Relaxed structures: Fm-3m Co2MnSn(111) on Fm-3m La(111)

3 cells of Co2MnSn(111) on 4 of La(111), with [11-2] along [10-1]; the film is strained by +2.2% and +2.2% in the plane and −2.5% along its normal. The learned potential PET-MAD placed the film on the substrate, for up to three pairs of terminations. DFT then relaxed up to 6 Å on each side of the interface, with the rest of the substrate held and the rest of the film rigid, and the same atoms of each slab alone.

The strained slab of Fm-3m Co2MnSn(111) alone (24 Co, 12 Mn and 12 Sn atoms), relaxed in r2SCAN+rVV10:
48
Lattice="7.4313 0 0 -3.7156 6.4357 0 0 0 25.6" pbc="T T F"
Co -0.529 1.16 6.498
Co 3.187 3.306 6.498
Co -0.529 5.451 6.498
Mn 1.95 1.149 7.357
Mn -1.765 3.295 7.357
Mn 1.95 5.44 7.357
Co 4.438 1.146 7.945
Co 0.723 3.291 7.945
Co -2.993 5.436 7.945
Sn -0.517 1.137 9.017
Sn 3.199 3.282 9.017
Sn -0.517 5.428 9.017
Co 1.952 1.134 9.825
Co -1.763 3.279 9.825
Co 1.952 5.424 9.825
Mn 4.431 1.135 10.656
Mn 0.715 3.28 10.656
Mn -3.001 5.425 10.656
Co -0.522 1.136 11.536
Co 3.194 3.281 11.536
Co -0.522 5.426 11.537
Sn 1.955 1.135 12.382
Sn -1.761 3.28 12.382
Sn 1.955 5.426 12.382
Co 4.432 1.135 13.218
Co 0.716 3.28 13.218
Co -2.999 5.426 13.218
Mn -0.522 1.135 14.054
Mn 3.193 3.28 14.054
Mn -0.522 5.426 14.054
Co 1.955 1.135 14.889
Co -1.761 3.28 14.889
Co 1.955 5.426 14.889
Sn 4.432 1.135 15.725
Sn 0.716 3.28 15.725
Sn -2.999 5.426 15.725
Co -0.522 1.135 16.561
Co 3.193 3.28 16.561
Co -0.522 5.426 16.561
Mn 1.955 1.135 17.396
Mn -1.761 3.28 17.396
Mn 1.955 5.426 17.396
Co 4.432 1.135 18.232
Co 0.716 3.28 18.232
Co -2.999 5.426 18.232
Sn -0.522 1.135 19.068
Sn 3.193 3.28 19.068
Sn -0.522 5.426 19.068
